Relaxed point defects in Mg2SiO4 (Imma)

Each is one defect in a periodic cell, named by the atoms that it adds and removes. Nearby atoms may have rearranged, and its site needn't be the most stable one. Unless it was free, the lattice is the bulk crystal's, which may come from another functional.

K in place of one Mg atom (KMg31O64Si16, charge +1, atomic moments summing to 1.7 μB), loosely relaxed in r2SCAN:
112
Lattice="-5.7005 0 -8.248 -5.7005 0 8.248 0 11.4393 0" pbc="T T T"
K -5.701 2.858 -7.807
O -5.7 8.578 -6.441
O -5.699 0.167 -6.134
O -5.699 5.55 -6.133
O -5.699 2.858 -5.524
Si -5.699 1.329 -4.955
Si -5.699 4.388 -4.955
O -7.092 1.329 -4.099
O -4.307 1.33 -4.099
O -7.091 4.387 -4.099
O -4.307 4.387 -4.099
Mg -8.548 5.746 -4.126
Mg -2.851 5.745 -4.125
O -7.053 7.14 -4.093
O -4.346 7.14 -4.093
O -7.053 10.016 -4.093
O -4.346 10.016 -4.093
Mg -8.548 11.41 -4.127
Mg -2.851 11.411 -4.125
Mg -8.537 8.578 -3.873
Mg -2.864 8.578 -3.873
Si -5.7 7.101 -3.17
Si -5.7 10.056 -3.17
O -8.551 2.858 -2.32
O -2.849 2.858 -2.318
O -5.699 8.578 -2.331
Mg -9.901 1.359 -2.091
Mg -1.5 1.359 -2.086
Mg -9.901 4.357 -2.09
Mg -1.5 4.357 -2.086
O -8.519 5.883 -2.056
O -5.699 5.856 -2.098
O -2.879 5.884 -2.054
O -8.519 11.272 -2.056
O -5.7 11.299 -2.098
O -2.88 11.272 -2.055
Mg -7.122 1.421 -2.042
Mg -4.278 1.42 -2.043
Mg -7.122 4.296 -2.042
Mg -4.278 4.296 -2.043
O -5.699 2.858 -1.819
O -8.54 8.578 -1.792
O -2.859 8.578 -1.792
Si -8.553 7.099 -0.957
Si -2.845 7.1 -0.956
Si -8.554 10.056 -0.958
Si -2.845 10.056 -0.956
Mg -5.699 8.578 -0.252
O -9.754 1.194 -0.091
O -1.645 1.191 -0.09
O -9.755 4.522 -0.09
O -1.645 4.525 -0.089
O -9.923 7.159 -0.056
O -1.475 7.159 -0.056
O -9.923 9.997 -0.057
O -1.475 9.997 -0.057
Mg -5.7 5.732 0
O -7.193 7.123 -0.04
O -4.206 7.122 -0.04
O -7.193 10.034 -0.04
O -4.206 10.033 -0.04
Mg -5.7 11.424 0
O -7.126 1.404 0.064
O -4.274 1.404 0.065
O -7.126 4.313 0.064
O -4.274 4.312 0.065
Mg -5.7 2.858 0.24
Si -8.512 1.338 0.924
Si -2.888 1.336 0.925
Si -8.512 4.379 0.924
Si -2.888 4.379 0.925
O -8.624 2.858 1.717
O -2.776 2.858 1.717
O -5.7 8.578 1.801
O -8.529 0.116 2.031
O -2.87 0.115 2.032
O -8.53 5.6 2.031
O -2.87 5.601 2.032
O -5.7 0.108 2.121
O -5.7 5.608 2.121
Mg -9.975 7.134 2.054
Mg -7.123 7.145 2.061
Mg -4.276 7.145 2.061
Mg -1.425 7.135 2.054
Mg -9.974 10.022 2.054
Mg -7.123 10.01 2.061
Mg -4.276 10.01 2.062
Mg -1.425 10.021 2.054
O -5.7 2.858 2.339
O -8.551 8.578 2.315
O -2.848 8.578 2.315
Si -5.699 1.373 3.165
Si -5.699 4.343 3.165
Mg -8.601 2.858 3.875
Mg -2.796 2.858 3.872
O -7.064 1.412 4.078
O -4.332 1.411 4.077
O -7.064 4.304 4.078
O -4.333 4.305 4.078
O -7.066 7.131 4.162
O -4.334 7.131 4.162
O -7.067 10.024 4.162
O -4.334 10.024 4.163
Si -5.7 7.098 5.063
Si -5.701 10.057 5.063
O -5.7 8.578 5.9
O -5.701 5.831 6.114
O -5.701 11.324 6.113
O -5.702 2.858 6.192
Mg -5.699 8.578 7.993
Mg -5.698 5.732 8.22
Mg -5.698 11.424 8.219

K in place of one Mg atom (KMg31O64Si16, atomic moments summing to 0.8 μB), relaxed in r2SCAN:
112
Lattice="-5.7005 0 -8.248 -5.7005 0 8.248 0 11.4393 0" pbc="T T T"
K -5.702 2.858 -7.808
O -5.699 8.578 -6.454
O -5.698 0.165 -6.133
O -5.699 5.552 -6.133
O -5.698 2.858 -5.533
Si -5.698 1.328 -4.961
Si -5.698 4.389 -4.961
O -7.09 1.334 -4.103
O -4.306 1.334 -4.102
O -7.091 4.383 -4.103
O -4.306 4.383 -4.102
O -7.052 7.137 -4.081
O -4.347 7.137 -4.08
O -7.052 10.018 -4.081
O -4.346 10.019 -4.081
Mg -8.539 8.578 -3.89
Mg -2.861 8.578 -3.89
Si -5.699 7.097 -3.16
Si -5.699 10.059 -3.16
O -8.557 2.858 -2.322
O -2.842 2.858 -2.321
O -5.7 8.578 -2.323
Mg -9.905 1.373 -2.096
Mg -1.498 1.372 -2.085
Mg -9.905 4.342 -2.095
Mg -1.498 4.344 -2.085
O -5.7 5.847 -2.095
O -8.523 5.875 -2.059
O -2.876 5.874 -2.058
O -8.523 11.281 -2.06
O -5.7 11.309 -2.095
O -2.877 11.281 -2.058
Mg -7.122 1.447 -2.04
Mg -4.279 1.446 -2.04
Mg -7.122 4.269 -2.04
Mg -4.279 4.27 -2.039
O -5.699 2.858 -1.812
O -8.539 8.578 -1.802
O -2.861 8.578 -1.802
Si -8.554 7.098 -0.967
Si -2.845 7.098 -0.966
Si -8.554 10.058 -0.968
Si -2.845 10.058 -0.966
Mg -5.7 8.578 -0.238
O -9.756 1.193 -0.089
O -1.645 1.191 -0.084
O -9.756 4.523 -0.089
O -1.645 4.525 -0.084
O -7.195 7.12 -0.053
O -4.205 7.12 -0.052
O -9.921 7.158 -0.069
O -1.477 7.158 -0.069
O -9.921 9.998 -0.069
O -7.195 10.036 -0.053
O -4.205 10.035 -0.052
O -1.477 9.997 -0.069
Mg -5.7 5.734 0.002
Mg -5.7 11.421 0.002
O -7.126 1.404 0.072
O -4.273 1.404 0.074
O -7.127 4.312 0.072
O -4.273 4.313 0.074
Mg -5.699 2.858 0.232
Si -8.514 1.334 0.928
Si -2.886 1.332 0.931
Si -8.514 4.383 0.928
Si -2.887 4.384 0.931
O -8.625 2.858 1.721
O -2.776 2.858 1.724
O -5.7 8.578 1.788
O -8.532 0.111 2.031
O -2.867 0.108 2.032
O -8.532 5.605 2.031
O -2.868 5.608 2.033
O -5.7 0.098 2.118
O -5.7 5.618 2.118
Mg -9.974 7.18 2.055
Mg -7.125 7.184 2.06
Mg -4.275 7.184 2.061
Mg -1.425 7.18 2.054
Mg -9.974 9.976 2.055
Mg -7.125 9.972 2.06
Mg -4.275 9.972 2.061
Mg -1.425 9.976 2.054
O -5.7 2.858 2.337
O -8.549 8.578 2.328
O -2.851 8.578 2.329
Si -5.699 1.365 3.157
Si -5.699 4.351 3.157
Mg -8.588 2.858 3.886
Mg -2.808 2.858 3.885
O -7.062 1.408 4.07
O -4.333 1.407 4.065
O -7.062 4.308 4.07
O -4.333 4.309 4.066
Mg -8.552 5.747 4.117
Mg -2.845 5.747 4.115
Mg -8.552 11.409 4.116
Mg -2.845 11.408 4.115
O -7.063 7.128 4.174
O -4.337 7.128 4.175
O -7.063 10.027 4.174
O -4.337 10.027 4.174
Si -5.7 7.096 5.076
Si -5.7 10.06 5.075
O -5.7 8.578 5.908
O -5.7 5.825 6.12
O -5.7 11.331 6.12
O -5.703 2.858 6.198
Mg -5.699 8.578 8.009
Mg -5.699 5.738 8.227
Mg -5.699 11.418 8.227

K in place of one Mg atom (KMg63O128Si32, charge -1), relaxed in r2SCAN:
224
Lattice="11.401 0 -8.248 -11.401 0 -8.248 0 11.4393 -8.248" pbc="T T T"
O -1.364 7.118 -20.569
O 1.371 7.117 -20.556
O -4.326 10.033 -20.557
O -1.365 10.033 -20.566
O 1.366 10.029 -20.564
O 4.342 10.035 -20.568
Mg -2.853 11.431 -20.62
Mg 2.854 11.434 -20.621
Mg -2.844 8.575 -20.387
Mg 2.858 8.578 -20.398
Si 0 7.078 -19.658
Si -0.001 10.063 -19.661
Si -5.679 10.076 -19.634
O -0.018 8.576 -18.847
O -0.027 5.783 -18.649
O 2.893 5.802 -18.572
O -5.68 11.335 -18.58
O 0.003 11.324 -18.606
O 5.704 11.334 -18.609
O -2.862 5.831 -18.526
O -2.87 11.335 -18.536
O 2.864 11.341 -18.528
O 0.01 2.862 -18.278
O -2.866 8.579 -18.3
O 2.915 8.602 -18.341
Si -2.863 7.089 -17.469
Si 2.839 7.089 -17.545
Si -8.55 10.063 -17.455
Si -2.871 10.076 -17.481
Si 2.875 10.072 -17.48
Si 8.55 10.068 -17.458
O 1.39 7.137 -16.858
Mg -0.02 8.605 -16.753
Mg -5.707 8.575 -16.728
Mg 5.686 8.576 -16.732
O -4.224 7.127 -16.559
O -1.5 7.122 -16.569
O 4.158 7.11 -16.557
O -4.224 10.033 -16.558
O 1.512 10.037 -16.583
O 7.185 10.038 -16.558
O -1.512 10.077 -16.598
O 4.238 10.05 -16.572
O -1.529 4.295 -16.498
Mg -0.028 5.708 -16.531
Mg 5.677 5.71 -16.481
O -7.185 10.034 -16.549
O 9.909 10.035 -16.547
Mg -5.698 11.431 -16.495
Mg 0.012 11.426 -16.487
O -1.479 1.401 -16.429
O -4.228 4.313 -16.437
O 1.527 4.33 -16.408
Mg 0.004 2.871 -16.243
Si 2.923 4.275 -15.536
Si -2.855 4.36 -15.54
O -0.129 8.757 -14.778
O 2.868 2.785 -14.715
O -2.847 2.868 -14.7
O -5.707 8.577 -14.7
O 5.725 8.59 -14.714
O -2.845 0.112 -14.475
O 2.849 0.069 -14.482
O -0.279 5.384 -14.467
O -2.901 5.62 -14.485
Mg -1.423 7.231 -14.455
O 0.001 0.069 -14.385
O 3.129 5.386 -14.402
O -5.708 5.614 -14.391
O 5.752 5.619 -14.382
K 1.424 7.024 -14.432
Mg -9.976 7.171 -14.433
Mg -7.125 7.174 -14.437
Mg -4.279 7.181 -14.43
Mg 4.272 7.23 -14.414
Mg 7.129 7.181 -14.437
Mg 9.976 7.174 -14.43
Mg 1.425 9.946 -14.434
Mg -9.976 9.963 -14.434
Mg -7.127 9.971 -14.436
Mg -4.292 9.978 -14.426
Mg 7.142 9.978 -14.441
Mg 9.978 9.971 -14.431
Mg -1.476 10.051 -14.446
Mg 4.327 10.051 -14.422
O -0.017 2.785 -14.152
O -5.693 2.86 -14.166
O 5.698 2.868 -14.167
O -8.551 8.568 -14.169
O -2.875 8.59 -14.153
O 8.558 8.576 -14.168
O 2.98 8.757 -14.09
Si -0.003 1.321 -13.323
Si -5.698 1.373 -13.336
Si 5.695 1.377 -13.34
Si -0.072 4.274 -13.332
Si -5.696 4.352 -13.341
Si 5.706 4.36 -13.327
Mg -2.864 2.844 -12.592
Mg 2.846 2.87 -12.624
O 1.324 4.331 -12.46
O -4.336 1.399 -12.432
O -1.367 1.372 -12.417
O 1.367 1.382 -12.428
O 4.33 1.402 -12.438
O -7.062 4.306 -12.444
O -4.338 4.315 -12.429
O -1.399 4.254 -12.373
O 4.379 4.294 -12.37
O 7.079 4.313 -12.43
Mg -8.54 5.71 -12.386
Mg -2.826 5.71 -12.386
Mg 8.551 5.718 -12.374
Mg 2.839 11.426 -12.38
Mg 2.88 5.708 -12.336
O -7.049 7.121 -12.323
O -4.32 7.117 -12.307
O -1.306 7.11 -12.311
O 4.351 7.121 -12.298
O 7.075 7.126 -12.308
O -4.335 10.038 -12.31
O -1.387 10.05 -12.296
O 1.338 10.036 -12.285
O 4.363 10.076 -12.27
Mg -2.835 8.576 -12.136
Mg 2.872 8.605 -12.114
O 1.462 7.137 -12.006
Si -5.689 7.085 -11.41
Si 5.714 7.089 -11.398
Si -5.699 10.068 -11.41
Si -0.025 10.072 -11.388
Si 0.012 7.089 -11.322
O -8.548 2.846 -10.584
O -2.86 2.844 -10.559
O 2.84 2.862 -10.59
O 8.55 2.851 -10.585
O -5.69 8.577 -10.583
O 5.717 8.579 -10.567
O -0.065 8.602 -10.526
O -5.695 5.827 -10.353
Mg -7.122 1.447 -10.315
Mg -1.429 1.447 -10.304
Mg -9.978 1.454 -10.306
Mg -4.275 1.453 -10.31
Mg 1.428 1.454 -10.313
Mg 4.271 1.463 -10.318
Mg 7.126 1.462 -10.31
Mg 9.98 1.463 -10.301
Mg -7.112 4.242 -10.333
Mg -1.438 4.242 -10.287
Mg 4.28 4.248 -10.293
Mg 9.972 4.248 -10.327
Mg -9.963 4.26 -10.312
Mg -4.275 4.259 -10.31
Mg 1.412 4.26 -10.307
Mg 7.126 4.257 -10.31
O -2.855 5.827 -10.266
O -0.043 5.801 -10.295
O 5.713 5.831 -10.341
O -2.853 11.334 -10.259
O -0.013 11.341 -10.339
O 2.848 11.324 -10.261
O 2.878 5.782 -10.218
O -5.69 2.844 -10.061
O -0.002 2.846 -10.036
O 5.702 2.851 -10.034
O -2.86 8.577 -10.037
O 2.869 8.576 -10.02
Si -2.861 7.085 -9.209
Si 2.851 7.077 -9.209
Mg -0.007 8.578 -8.469
Mg 5.71 0.007 -8.263
O -4.23 7.117 -8.311
O -1.501 7.121 -8.297
O 1.48 7.117 -8.311
O 4.215 7.118 -8.298
O 1.485 10.029 -8.304
O -9.917 1.382 -8.191
O -7.184 1.372 -8.202
O -4.214 1.399 -8.187
O -1.487 1.403 -8.183
O 1.489 1.406 -8.196
O 4.218 1.41 -8.191
O 7.195 1.406 -8.187
O -7.151 4.255 -8.246
O -4.212 4.314 -8.19
O -1.488 4.306 -8.176
O 1.481 4.311 -8.179
O 4.22 4.309 -8.177
Mg -0.01 5.71 -8.233
Mg 5.7 5.718 -8.245
Mg -0.003 11.434 -8.246
Mg -5.687 2.844 -8.027
Mg 0.002 2.851 -8.009
Mg 5.705 2.859 -8.009
Si -8.547 1.321 -7.296
Si -2.852 1.373 -7.284
Si 2.851 1.378 -7.288
Si 8.557 1.377 -7.279
Si 2.85 4.349 -7.283
Si -2.854 4.352 -7.278
O -2.857 2.86 -6.453
O 2.851 2.865 -6.455
O 0.001 8.568 -6.45
O -2.871 0.122 -6.219
O 2.852 0.14 -6.223
O 5.721 0.122 -6.152
O -2.842 5.614 -6.228
O 2.848 5.613 -6.232
O -5.705 0.112 -6.144
O -0.002 0.141 -6.148
O 0.003 5.613 -6.139
O 0 2.865 -5.917
Si 0 1.378 -5.083
Si 0.001 4.35 -5.088
Mg -2.854 2.859 -4.362
Mg 2.849 2.851 -4.363
O -4.344 1.406 -4.184
O -1.367 1.41 -4.18
O 1.362 1.406 -4.175
O 4.338 1.403 -4.188
O -1.369 4.309 -4.194
O 1.37 4.311 -4.193
Mg -2.859 0.007 -4.109
